Relaxed structures: CaTl on amorphous Al2O3

The learned potential PET-MAD made the oxide and the electrode by melting and quenching. DFT then relaxed the atoms toward forces of 0.1 eV/Å.

A periodic stack of oxide and electrode (Al58Ca17O87Tl17), relaxed in r2SCAN:
179
Lattice="10.5 0 0 0 10.5 0 0 0 26.5412" pbc="T T T"
O 8.795 2.441 0.002
O 0.779 6.667 0.136
O 6.37 6.794 0.127
O 8.795 8.367 0.167
O 9.028 5.794 0.341
Al 8.466 10.217 0.318
Al 1.545 2.961 0.372
O 3.331 2.48 0.56
Al 4.727 1.385 0.716
O 1.857 9.496 0.818
Al 5.163 5.767 0.918
O 0.105 3.882 1.024
O 4.168 10.206 0.993
Al 7.396 7.853 1.099
O 3.568 6.401 1.211
O 0.742 1.38 1.252
O 6.993 9.511 1.371
Al 0.007 5.629 1.47
Al 9.389 2.43 1.742
O 8.682 0.711 1.853
O 5.941 1.538 1.968
Al 2.887 9.721 2.247
O 7.999 3.534 2.345
O 5.931 5.135 2.33
Al 7.074 0.207 2.687
O 1.314 6.039 2.657
O 7.456 7.138 2.707
Al 7.798 5.282 2.838
Al 2.93 6.588 2.804
Al 0.59 0.781 2.95
O 9.518 5.612 3.032
Al 6.586 2.747 3.087
O 2.392 0.54 3.322
O 10.375 2.345 3.414
O 2.938 8.277 3.394
O 10.398 9.872 3.635
O 3.589 5.405 3.911
O 6.199 9.584 3.948
O 7.322 1.451 4.1
O 5.264 3.366 4.081
Al 5.385 5.179 4.057
Al 0.317 5.951 4.128
Al 6.873 7.93 4.181
O 7.236 4.967 4.521
O 5.593 6.86 4.831
O 0.577 7.505 4.932
Al 0.258 2.942 5.044
Al 9.94 8.912 4.957
Al 2.667 0.748 5.093
O 1.043 4.636 5.112
Al 2.241 8.187 5.149
O 8.246 8.276 5.235
O 4.426 1.1 5.496
Al 2.787 5.074 5.503
Al 5.638 10.242 5.542
O 1.441 1.833 5.69
Al 4.953 2.818 5.733
Al 7.84 1.667 5.798
O 9.114 3.016 5.818
O 2.268 9.736 5.854
Al 7.78 4.276 6.028
O 3.046 6.83 6.01
O 3.892 4.05 6.326
O 7.172 0.136 6.441
O 6.629 2.905 6.361
Al 4.775 7.251 6.387
O 5.073 8.955 6.546
O 9.86 9.671 6.55
Al 8.206 9.201 6.86
O 8.098 5.317 7.346
Ca 0.981 0.228 7.666
O 5.443 6.523 7.819
O 7.657 8.202 8.175
Al 7.168 6.448 8.373
Ca 9.262 4.093 8.896
Ca 5.501 9.018 8.926
Ca 4.246 5.401 9.53
Tl 9.176 1.102 9.749
Tl 2.394 8.387 9.771
Tl 1.899 2.768 9.971
Ca 9.045 8.351 10.382
Tl 7.268 5.662 10.965
Tl 1.088 0.143 11.468
Tl 7.351 2.593 11.71
Tl 4.92 7.555 11.864
Tl 6.759 10.05 11.928
Ca 4.067 1.248 12.319
Ca 9.897 4.761 12.383
Tl 2.536 4.552 13.239
Ca 2.258 8.173 13.385
Ca 5.647 4.525 13.598
Tl 9.671 9.474 13.6
Ca 7.389 7.476 13.95
Ca 7.334 1.064 14.675
Ca 0.671 1.959 14.754
Tl 4.701 9.563 14.933
Tl 0.145 6.499 14.959
Tl 8.49 4.035 15.173
Tl 3.835 2.273 15.505
Tl 5.451 6.5 16.532
Ca 2.376 5.091 16.758
Tl 7.066 9.068 16.886
Ca 10.204 9.346 17.008
Ca 6.167 3.473 17.419
Ca 8.648 6.195 17.463
Tl 9.976 2.114 17.837
Ca 4.687 0.304 18.182
O 2.353 5.934 18.874
O 10.004 7.692 18.944
O 6.117 1.849 19.118
O 7.944 4.712 19.196
O 5.121 4.367 19.422
Al 7.771 1.049 19.558
Al 0.922 6.731 19.628
Al 6.552 5.577 19.799
O 7.074 7.303 19.794
Al 9.45 3.967 19.879
Al 3.545 5.144 19.939
Al 8.691 8.177 20.048
O 0.16 5.284 20.304
O 7.768 9.743 20.268
Al 5.982 3.031 20.538
O 4.917 9.93 20.466
Al 6.244 8.777 20.567
O 4.164 6.482 20.963
O 1.422 7.712 21.031
O 7.473 2.098 21.123
O 2.656 4.119 21.118
O 6.359 4.878 21.467
O 4.781 2.297 21.698
O 9.56 3.689 21.708
O 9.103 7.656 21.706
Al 4.487 0.457 21.783
Al 0.819 4.539 21.862
Al 2.795 6.992 22.051
O 6.284 7.957 22.16
O 2.82 0.843 22.309
Al 2.973 2.801 22.34
Al 5.597 6.247 22.332
Al 8.45 2.567 22.513
Al 0.193 7.575 22.568
O 1.303 6.091 22.789
O 1.338 3.141 22.893
O 3.133 8.612 22.903
Al 7.958 7.648 23.133
O 0.425 9.401 23.124
O 5.468 0.448 23.28
Al 2.1 10.012 23.277
O 9.574 1.442 23.422
O 4.194 6.344 23.409
Al 5.417 2.208 23.604
O 7.943 9.371 23.742
O 7.125 2.592 23.752
O 6.895 6.327 23.814
O 3.917 3.107 23.889
Al 9.535 10.228 23.967
O 9.575 7.302 24.128
Al 0.244 2.678 24.151
Al 4.137 7.878 24.179
Al 6.42 10.015 24.456
O 9.877 4.084 24.582
O 2.355 10.276 25.018
O 5.058 9.063 25.084
Al 6.496 5.576 25.309
O 1.154 1.996 25.466
O 3.06 7.637 25.545
Al 7.262 2.343 25.604
Al 3.872 3.517 25.637
O 7.297 0.479 25.659
O 5.391 2.164 25.714
O 9.952 10.328 25.699
O 7.335 4.17 25.774
O 4.901 4.948 25.916
Al 9.755 7.142 25.866
O 2.341 4.454 26.036
Al 9.098 4.157 26.102
Al 3.326 9.319 26.169
Al 1.051 0.333 26.284
Al 2.422 6.195 26.305

A periodic stack of oxide and electrode (Al58Ca17O87Tl17), relaxed in r2SCAN:
179
Lattice="10.5 0 0 0 10.5 0 0 0 26.2646" pbc="T T T"
O 9.816 1.246 0.138
O 7.063 2.788 0.45
O 2.343 2.008 0.518
O 6.778 7.867 0.612
O 2.119 10.106 0.624
Al 2.043 8.245 0.856
Al 8.174 1.487 0.958
O 3.953 8.191 1.027
Al 0.271 10.336 0.975
O 0.139 3.508 1.241
O 5.01 3.918 1.219
Al 6.781 4.512 1.212
Al 1.265 5.034 1.39
O 0.367 8.693 1.713
O 1.905 6.763 1.858
Al 2.509 0.929 1.971
O 10.194 5.7 2.128
O 6.313 5.968 2.287
Al 9.524 4.106 2.407
Al 7.064 7.549 2.396
O 0.79 0.801 2.532
O 8.559 1.144 2.592
Al 3.973 3.719 2.645
O 7.807 4.177 2.606
O 2.486 4.572 2.579
Al 10.463 7.334 2.732
Al 4.279 8.559 2.738
O 3.529 2.063 3.066
O 6.031 8.838 3.081
O 3.528 10.122 3.072
O 8.679 7.608 3.218
Al 9.969 1.427 3.567
Al 2.421 6.091 3.588
O 3.887 7.148 3.785
O 9.905 3.234 3.879
Al 6.595 4.974 3.868
O 4.891 4.347 4.052
Al 4.08 0.883 4.245
O 0.992 7.066 4.181
O 5.868 0.878 4.632
Al 6.316 9.66 4.671
O 6.664 6.624 4.76
O 2.39 4.947 5.043
Al 8.403 7.348 5.031
O 7.308 3.756 5.053
O 9.915 0.767 5.232
Al 9.054 4.061 5.239
Al 4.981 7.063 5.237
O 7.799 9.141 5.382
O 9.059 5.768 5.523
O 4.973 8.841 5.531
Al 6.537 2.292 5.697
O 3.319 0.649 5.825
Al 3.99 4.318 5.761
Al 0.976 7.381 5.912
O 9.89 8.149 6.017
Al 9.314 9.809 6.092
O 4.949 2.808 6.258
O 10.284 3.424 6.372
Al 1.333 4.37 6.394
O 4.466 5.908 6.423
O 2.372 8.271 6.447
Al 3.6 9.501 6.567
O 7.848 1.787 6.729
Al 9.667 1.761 6.906
O 2.729 3.465 6.973
O 1.002 5.997 7.057
Al 3.636 1.906 7.228
O 9.613 0.069 7.658
Ca 9.399 6.075 8.082
Ca 3.057 6.644 8.109
Ca 7.582 0.867 8.82
Tl 4.625 10.131 8.882
Ca 0.63 0.037 9.444
Tl 10.226 3.378 9.505
Tl 6.528 4.166 9.585
Ca 6.081 7.459 10.494
Ca 4.213 2.143 10.732
Tl 9.049 8.449 10.79
Tl 2.858 8.545 10.8
Tl 3.774 5.354 11.231
Ca 0.777 6.166 11.555
Tl 6.377 10.334 11.606
Tl 8.31 5.548 11.725
Tl 1.47 3.038 11.877
Ca 8.607 2.352 12.122
Tl 5.843 4.235 12.918
Tl 0.768 9.089 12.964
Tl 2.47 0.83 13.702
Ca 4.048 8.206 13.903
Ca 8.411 9.51 14.082
Ca 5.601 1.37 14.166
Tl 10.342 4.265 14.177
Ca 3.109 4.108 14.525
Ca 7.62 5.789 14.901
Tl 1.181 6.799 15.199
Tl 8.136 2.462 15.441
Tl 3.683 1.443 16.461
Tl 9.229 7.867 16.777
Ca 1.438 9.63 16.965
Ca 9.971 4.684 17.538
Ca 6.555 9.628 17.5
Ca 6.115 3.257 18.018
Al 3.164 0.793 19.047
O 7.083 0.641 19.17
O 1.783 10.148 19.164
O 4.657 2.002 19.342
O 7.631 8.659 19.313
O 10.302 3.801 19.584
O 9.693 1.042 19.748
Al 8.868 2.68 19.677
O 4.906 4.497 19.675
O 2.297 2.203 19.934
Al 8.425 10.17 19.928
O 4.463 10.147 20.015
Al 5.727 0.921 20.206
Al 3.777 3.262 20.259
Al 0.523 10.491 20.286
O 5.432 7.364 20.409
Al 7.3 7.403 20.412
Al 1.181 3.424 20.522
O 9.919 9.166 20.647
O 2.453 4.639 20.771
Al 5.479 5.634 20.788
O 7.275 5.607 20.76
Al 4.505 8.737 21.031
O 8.397 2.893 21.539
O 6.058 1.686 21.724
O 8.049 10.418 21.68
Al 8.175 4.608 21.945
O 1.052 0.309 22.016
O 7.869 7.788 22.023
O 3.964 3.134 22.094
O 3.094 8.742 22.097
O 0.743 3.075 22.234
Al 3.244 4.714 22.334
Al 9.137 9.043 22.277
Al 7.729 1.441 22.534
O 4.787 5.612 22.464
O 5.474 9.178 22.466
O 9.588 5.271 22.789
Al 1.63 9.34 22.834
Al 0.453 1.572 23.123
Al 5.09 2.211 23.169
O 0.157 8.444 23.165
Al 0.492 4.421 23.335
Al 6.813 8.428 23.303
O 7.285 4.681 23.509
O 2.073 5.263 23.528
Al 4.088 9.675 23.535
O 9.307 1.146 23.612
O 4.021 0.937 23.777
O 6.613 1.409 24.034
O 8.188 9.248 24.027
Al 5.648 5.335 24.079
O 2.468 9.712 24.343
O 6.483 7.049 24.401
O 5.064 3.621 24.546
O 1.398 1.787 24.575
Al 8.764 4.958 24.574
O 10.166 3.855 24.811
Al 0.056 7.959 24.871
Al 8.964 0.079 25.05
O 5.226 9.252 24.954
O 9.318 6.716 25.088
Al 2.571 5.894 25.157
O 4.311 6.29 25.213
Al 6.027 0.327 25.325
Al 2.787 0.836 25.352
O 1.617 7.377 25.532
Al 7.713 7.01 25.698
O 10.193 9.454 25.682
Al 0.829 2.825 26.02
O 7.561 5.269 26.044
Al 5.104 7.773 25.983
Al 5.324 2.816 26.136
O 1.883 4.614 26.07
O 7.54 0.163 26.203
O 4.735 1.168 26.193

A periodic stack of oxide and electrode (Al58Ca17O87Tl17), relaxed in r2SCAN:
179
Lattice="10.5 0 0 0 10.5 0 0 0 26.706" pbc="T T T"
O 8.578 8.769 0.071
O 6.521 0.559 0.257
O 0.966 1.561 0.413
O 5.958 7.926 0.55
O 8.6 2.621 0.626
Al 6.756 6.377 0.67
Al 6.946 9.359 0.716
Al 9.692 7.586 0.821
Al 2.655 1.758 1.083
O 5.258 5.497 1.345
Al 3.791 6.657 1.286
Al 10.165 2.316 1.383
Al 2.152 9.239 1.506
Al 7.447 1.459 1.646
O 8.242 6.793 1.722
O 0.698 8.168 1.723
O 3.316 3.197 1.845
O 6.243 2.657 2.107
Al 5.007 3.84 2.214
O 2.37 0.37 2.26
O 2.502 5.774 2.261
O 3.46 8.23 2.26
O 7.261 10.053 2.34
O 0.524 3.49 2.394
O 9.203 1.269 2.477
Al 1.32 6.902 2.958
Al 2.448 4.023 3.183
O 10.293 6.115 3.179
Al 8.605 6.514 3.417
Al 10.229 4.321 3.792
O 4.313 4.448 3.759
Al 2.168 0.704 4.008
Al 7.204 9.472 3.98
Al 3.749 8.419 4.072
Al 9.479 1.155 4.173
O 8.425 4.909 4.183
O 2.694 2.353 4.269
O 1.855 7.848 4.343
O 5.639 8.709 4.303
O 8.199 7.937 4.402
O 1.383 4.703 4.516
O 0.51 0.312 4.654
O 3.323 10.065 4.704
O 9.928 2.773 4.752
O 7.924 0.493 4.871
O 4.092 7.022 5.238
Al 4.576 5.311 5.255
O 5.588 2.34 5.493
Al 3.887 2.554 5.604
O 6.193 5.756 5.794
Al 7.74 4.857 5.863
Al 5.615 7.795 5.886
Al 1.302 7.858 6.038
Al 7.018 1.646 6.128
O 3.482 4.249 6.249
Al 1.77 4.805 6.22
Al 8.592 7.715 6.231
O 10.122 8.572 6.169
Al 0.28 10.222 6.399
Al 9.89 2.773 6.519
O 8.087 3.171 6.534
Al 3.41 10.192 6.53
O 8.825 6.02 6.644
O 3.236 1.407 6.793
O 7.06 8.321 6.828
O 4.782 9.166 6.835
O 1.837 9.417 6.78
O 1.408 6.367 6.886
O 10.012 1.121 7.091
O 0.689 3.763 7.164
O 6.947 0.635 7.562
Al 6.181 9.569 7.966
Ca 10.261 5.678 8.46
Ca 2.497 2.486 8.627
Ca 8.687 1.037 9.044
Tl 9.499 8.596 9.578
Tl 3.854 9.014 9.743
Tl 5.156 4.164 10.401
Ca 6.536 7.311 10.523
Ca 5.302 0.998 10.818
Tl 0.533 3.292 11.041
Ca 1.204 10.205 11.185
Ca 2.799 6.404 11.312
Tl 9.888 6.723 11.821
Ca 8.047 3.885 11.864
Tl 8.057 9.988 11.946
Tl 4.976 9.094 12.813
Tl 2.108 1.692 13.461
Tl 9.611 1.476 13.599
Ca 4.633 3.638 13.777
Ca 0.599 4.742 14.119
Tl 4.032 6.554 14.342
Ca 7.429 7.014 14.285
Ca 10.441 8.847 14.457
Ca 6.704 0.549 14.86
Tl 2.98 9.622 14.952
Tl 7.706 3.905 15.088
Tl 2.398 2.837 16.313
Tl 5.249 8.325 16.579
Ca 9.869 2.171 16.827
Tl 9.876 5.968 16.771
Tl 8.271 8.906 16.891
Tl 5.197 3.267 16.96
Ca 2.74 6.267 17.359
Ca 3.658 0.341 17.809
Ca 6.836 5.746 17.91
O 9.308 1.536 18.876
Al 8.528 10.341 19.213
O 3.058 6.881 19.629
O 2.505 9.933 19.602
O 4.558 1.563 19.813
Al 8.213 2.505 19.848
O 7.045 3.86 19.786
O 10.159 9.642 19.799
Al 5.31 3.377 19.919
O 6.724 6.404 20.036
O 7.251 0.978 20.056
O 3.526 3.92 20.136
O 5.163 9.129 20.059
Al 1.021 0.162 20.233
O 1.329 2.023 20.21
Al 3.413 8.537 20.226
Al 5.685 0.324 20.512
Al 3.065 2.251 20.551
Al 6.482 8.007 20.637
O 7.958 8.946 20.567
Al 2.96 5.494 20.735
Al 9.55 8.219 20.74
O 9.213 3.651 20.813
Al 7.821 5.19 20.892
O 9.197 6.421 21.046
Al 0.416 3.383 21.065
O 1.237 5.04 21.159
O 5.443 3.224 21.809
O 0.393 7.927 21.947
O 3.172 8.385 21.984
O 1.031 10.473 21.982
O 3.997 5.799 22.122
Al 0.143 6.171 22.051
O 5.532 0.375 22.216
O 3.148 1.734 22.228
O 6.056 7.924 22.381
O 7.091 5.245 22.548
O 0.598 2.798 22.711
Al 1.638 8.919 22.828
Al 4.799 1.945 22.955
Al 5.232 4.69 22.98
Al 4.371 7.373 23.039
Al 1.664 1.242 23.062
Al 6.928 6.77 23.491
O 0.039 5.514 23.664
Al 5.7 9.927 23.74
O 4.253 3.463 23.962
O 5.369 6.175 24.115
O 2.132 10.172 24.123
Al 0.476 3.756 24.23
O 1.944 7.619 24.23
O 8.46 7.269 24.289
O 4.47 8.721 24.309
O 7.24 9.647 24.411
O 5.06 0.943 24.452
O 1.599 2.057 24.724
Al 8.727 9.087 24.995
O 10.156 10.083 25.047
O 9.451 3.95 25.124
Al 9.263 5.819 25.054
Al 3.036 3.142 25.158
O 1.896 4.551 25.218
Al 2.973 8.747 25.23
Al 1.647 6.342 25.468
Al 1.105 0.385 25.596
O 6.47 3.046 25.598
Al 5.544 1.662 25.956
Al 7.969 3.652 26.067
O 7.77 5.462 26.202
O 10.462 6.59 26.209
O 3.763 2.047 26.4
O 2.963 7.114 26.461
O 2.284 9.766 26.549

A periodic stack of oxide and electrode (Al58Ca17O87Tl17), relaxed in r2SCAN:
179
Lattice="10.5 0 0 0 10.5 0 0 0 26.8882" pbc="T T T"
O 9.068 5.543 0.034
O 8.019 2.821 0.073
O 8.202 0.119 0.213
O 5.338 3.126 0.548
Al 4.918 4.911 0.492
Al 7.723 6.762 0.468
O 5.985 6.273 0.677
O 3.246 4.953 1.097
O 4.4 0.597 1.259
O 3.777 8.273 1.309
Al 0.659 1.931 1.395
Al 6.887 2.849 1.445
O 7.241 8.273 1.444
Al 2.854 10.01 1.356
O 1.038 6.274 1.715
Al 5.492 7.899 1.794
Al 8.466 0.431 1.886
O 1.445 3.334 2.014
Al 2.381 7.431 2.042
O 1.956 0.929 2.088
O 6.896 1.259 2.306
O 9.666 1.689 2.338
O 1.589 8.974 2.319
O 8.463 6.361 2.386
O 9.327 9.537 2.474
O 6.815 4.105 2.576
Al 2.147 4.859 2.669
Al 5.294 0.591 2.79
Al 10.22 6.15 2.881
Al 8.309 8.196 2.912
O 5.49 9.353 3.029
O 5.729 6.715 3.222
Al 2.494 2.213 3.309
Al 7.11 5.573 3.339
O 3.014 6.436 3.37
Al 0.344 9.244 3.637
O 3.151 3.836 3.799
O 4.064 1.354 3.854
O 0.567 5.012 3.887
O 9.881 7.615 3.891
Al 9.913 1.752 4.109
Al 4.441 6.516 4.418
O 1.122 2.111 4.512
O 10.034 0.049 4.636
O 7.551 8.293 4.579
Al 5.949 9.057 4.717
O 8.48 2.329 4.842
O 7.745 5.636 5.019
O 1.508 8.734 5
O 6.048 0.261 5.194
O 4.503 8.092 5.29
O 5.084 5.125 5.428
Al 3.574 4.138 5.5
Al 8.809 7.241 5.494
Al 0.784 5.031 5.635
Al 4.491 1.343 5.658
Al 7.296 1.467 5.76
Al 3.042 8.972 5.909
O 5.945 2.651 5.953
Al 6.758 4.348 5.981
O 2.461 5.366 6.105
O 3.171 2.576 6.22
O 10.323 6.392 6.171
Al 1.382 2.181 6.303
O 3.581 0.017 6.418
Al 0.699 7.925 6.431
Al 9.75 10.441 6.399
O 9.598 8.67 6.536
O 0.285 3.61 6.574
O 8.21 0.564 6.958
O 0.708 0.731 7.041
O 2.188 8.22 7.325
O 7.824 4.163 7.371
Al 9.578 3.982 7.969
Ca 2.999 6.344 8.294
Ca 2.319 10.429 8.566
Ca 7.603 10.476 9.041
Ca 6.996 3.958 9.504
Tl 2.532 3.535 9.727
Tl 10.152 6.247 9.851
Tl 4.86 8.85 9.874
Tl 10.027 2.174 10.05
Tl 5.033 1.528 10.425
Tl 10.071 9.59 11.146
Ca 7.315 7.732 11.65
Ca 2.213 7.778 11.732
Ca 1.725 1.248 12.287
Tl 0.965 4.437 12.285
Tl 8.252 4.606 12.427
Ca 7.913 1.258 12.532
Ca 4.719 3.905 12.778
Tl 4.773 10.325 12.972
Tl 4.839 6.991 13.55
Tl 9.869 7.324 13.535
Tl 2.033 6.019 14.864
Tl 9.894 0.123 15.03
Ca 9.793 3.591 15.124
Tl 6.467 2.488 15.285
Ca 2.732 9.731 15.364
Tl 7.281 6.034 15.613
Ca 6.692 9.763 15.642
Ca 3.876 4.229 16.601
Tl 4.659 7.306 16.595
Ca 10.236 7.648 16.638
Tl 4.109 1.229 17.473
Al 9.03 5.056 17.895
Ca 0.977 1.638 18.277
O 10.034 6.427 18.48
Ca 6.881 2.73 18.584
Ca 3.602 8.908 19.057
O 7.781 4.797 19.153
O 10.457 0.323 19.797
Al 0.15 6.764 20.069
O 1.637 8.028 20.154
O 0.245 2.886 20.297
O 3.138 0.03 20.421
Al 3.858 1.657 20.542
O 7.969 2.018 20.475
O 1.543 5.633 20.635
Al 0.604 9.437 20.617
Al 9.642 1.599 20.697
O 9.711 8.328 20.708
O 5.321 2.892 20.819
Al 7.837 5.49 20.753
O 6.896 7.065 21.047
Al 1.242 3.972 21.191
O 9.54 5.821 21.186
O 2.837 3.147 21.254
Al 2.506 6.919 21.476
Al 6.931 2.824 21.615
O 3.948 8.202 21.626
Al 4.277 4.037 21.725
O 4.079 5.775 21.688
Al 8.212 8.201 21.653
O 7.199 4.471 21.99
Al 5.342 7.049 21.991
Al 3.278 9.883 22.148
O 7.408 9.614 22.166
O 1.394 9.972 22.152
O 4.139 0.941 22.443
O 9.572 1.012 22.439
O 0.597 4.374 22.831
Al 10.192 6.077 22.878
O 1.281 7.185 22.903
O 6.756 1.782 23.046
Al 7.943 0.456 23.056
O 8.747 7.318 23.096
Al 0.55 0.524 23.266
O 4.803 3.637 23.413
Al 5.061 1.844 23.603
O 5.914 6.586 23.632
O 3.207 9.194 23.989
O 1.263 1.914 24.148
Al 0.403 3.485 24.327
Al 7.729 6.586 24.349
Al 1.529 8.405 24.33
Al 5.407 5.019 24.399
O 9.506 5.547 24.52
O 0.727 10.016 24.687
O 8.198 0.203 24.771
O 9.328 2.897 24.909
O 7.031 4.978 25.134
O 4.709 1.154 25.188
Al 4.182 9.856 25.334
Al 1.548 0.917 25.687
O 1.081 4.509 25.71
O 4.2 4.88 25.702
O 1.038 7.39 25.658
Al 8.459 4.186 25.81
O 7.889 7.7 25.788
Al 0.062 6.021 25.943
O 5.695 9.282 25.874
Al 7.416 9.474 25.937
Al 8.887 1.432 26.01
O 2.698 2.422 26.443
Al 2.641 4.202 26.449
O 2.744 10.257 26.43
O 0.139 1.379 26.695
Al 4.306 1.782 26.829

A periodic stack of oxide and electrode (Al58Ca17O87Tl17), relaxed in r2SCAN:
179
Lattice="10.5 0 0 0 10.5 0 0 0 25.5275" pbc="T T T"
O 7.475 8.595 0.196
Al 9.786 3.456 0.47
O 1.812 6.074 0.547
Al 0.159 6.477 0.658
O 6.867 5.813 0.772
O 1.109 3.38 1.052
O 4.167 1.893 1.169
O 4.043 4.769 1.167
O 9.741 5.084 1.343
O 2.389 9.674 1.322
O 8.962 2.076 1.389
Al 4.816 0.11 1.508
O 6.482 3.338 1.507
Al 9.854 0.514 1.573
O 6.593 0.455 1.741
O 0.135 7.84 1.845
Al 7.162 9.204 1.902
Al 4.764 3.345 1.995
Al 2.713 5.639 1.964
O 5.374 8.808 1.998
O 0.838 1.169 2.159
Al 7.356 1.978 2.199
Al 1.707 8.438 2.351
O 8.905 9.768 2.419
Al 6.88 6.049 2.541
O 2.958 7.269 2.677
Al 1.295 2.966 2.777
O 7.685 7.635 2.76
Al 2.269 0.444 2.92
O 4.035 0.214 3.144
Al 9.539 4.892 3.094
Al 4.588 7.762 3.211
Al 9.353 8.09 3.151
O 2.034 4.705 3.333
O 7.816 4.808 3.401
O 5.377 6.208 3.411
O 10.297 3.398 3.619
O 4.927 3.524 3.674
O 1.377 9.556 3.725
O 9.898 6.421 3.786
O 2.226 1.965 3.913
O 7.418 2.158 3.978
Al 4.768 10.353 4.725
Al 7.373 3.763 4.79
O 4.404 8.614 4.753
O 9.595 0.836 4.896
Al 4.677 4.759 4.86
O 9.657 8.526 4.971
O 6.511 10.237 4.965
Al 0.231 9.949 5.086
Al 10.089 2.538 5.182
Al 2.131 5.139 5.182
O 3.575 6.168 5.338
Al 7.725 0.962 5.357
Al 9.887 6.773 5.506
Al 2.616 2.198 5.633
O 3.237 3.828 5.704
O 8.825 3.585 5.79
O 6.212 4.658 5.774
O 3.63 0.678 5.862
O 0.717 5.746 6.01
Al 4.229 7.569 6.197
O 0.946 2.509 6.283
O 8.463 6.446 6.451
O 1.132 10.156 6.52
Ca 7.498 8.7 6.626
O 5.834 7.221 6.77
Al 6.846 5.797 7.065
Al 2.795 10.147 7.176
O 3.234 8.434 7.32
Ca 9.777 4.647 7.613
Ca 0.242 1.021 8.162
Tl 7.177 1.318 8.311
Tl 3.274 1.255 9.432
Tl 9.402 8.702 9.363
Ca 2.335 8.226 9.481
Tl 7.094 5.57 9.9
Tl 0.035 5.954 10.365
Tl 9.26 3.057 10.817
Tl 0.669 0.231 11.249
Ca 7.302 0.271 11.433
Ca 2.149 3.477 11.39
Tl 5.526 3.343 11.929
Tl 3.93 10.058 12
Ca 4.668 6.766 12.384
Tl 9.32 8.356 12.449
Tl 1.49 6.384 13.022
Ca 8.28 5.408 13.067
Ca 10.073 2.099 13.851
Tl 3.159 1.925 13.998
Ca 1.439 9.54 14.229
Ca 6.565 2.442 14.895
Ca 5.092 9.694 14.903
Tl 5.237 5.248 15.147
Tl 8.306 10.032 15.054
Tl 10.366 7.15 15.68
Ca 2.028 4.247 15.834
Tl 8.955 4.406 16.097
Ca 7.212 7.067 16.779
Tl 2.871 0.652 16.978
Ca 2.708 7.805 17.236
Ca 10.266 10.055 17.727
Ca 4.814 3.521 18.244
O 2.472 4.007 18.244
Al 8.317 4.436 18.758
O 3.987 8.54 18.846
Al 1.626 2.47 18.865
Al 4.806 10.175 18.877
O 1.336 6.876 19.015
O 6.582 7.459 19.003
O 6.573 4.742 19.068
O 6.651 10.285 19.081
O 9.277 8.489 19.169
O 8.168 2.656 19.271
Al 2.253 5.391 19.301
O 0.218 3.417 19.48
O 0.351 0.935 19.602
Al 7.565 8.786 19.563
Al 5.735 6.1 19.716
O 3.979 5.668 19.771
Al 7.046 1.382 19.854
Al 10.263 7.178 19.866
O 9.389 5.587 19.971
O 5.459 2.037 20.218
Al 9.609 2.098 20.197
Al 3.381 8.601 20.462
O 2.535 1.967 20.601
O 8.455 0.747 20.803
O 4.478 9.997 20.785
Al 1.445 0.604 20.927
O 1.867 9.392 20.855
Al 10.495 4.525 21
O 1.732 5.01 20.986
O 7.473 8.726 21.336
Al 4.121 2.284 21.359
O 6.037 6.094 21.537
O 9.941 2.969 21.734
Al 3.297 5.499 21.692
O 3.351 7.346 21.669
O 0.028 7.577 21.723
O 4.396 3.988 21.838
Al 8.265 10.212 22.234
Al 6.516 7.628 22.295
Al 1.05 8.91 22.384
Al 5.033 10.263 22.431
O 0.622 0.2 22.496
O 7.341 3.373 22.515
Al 5.985 4.522 22.468
O 6.642 0.334 22.707
O 9.71 5.253 22.682
O 4.215 1.296 22.881
O 5.171 8.573 22.985
Al 9.37 6.962 23.081
Al 9.146 3.631 23.187
O 9.151 9.031 23.25
Al 7.152 1.838 23.448
O 8.79 1.215 23.485
O 3.157 5.801 23.462
Al 3.695 7.55 23.515
O 7.5 6.964 23.595
O 2.299 8.785 23.803
Al 10.486 0.959 24.022
O 5.68 4.788 24.202
O 0.103 2.838 24.378
O 3.338 3.315 24.594
O 6.117 2.315 24.731
O 1.748 1.005 24.755
Al 4.415 1.812 24.758
O 9.915 7.268 24.811
O 8.431 3.855 24.865
Al 3.997 5.132 24.869
O 4.698 7.03 24.974
Al 9.07 8.868 24.989
Al 1.782 2.748 25.094
Al 2.612 10.009 25.128
Al 6.491 7.121 25.152
O 4.324 10.486 25.207
Al 6.774 4.085 25.442
O 9.983 10.325 25.452
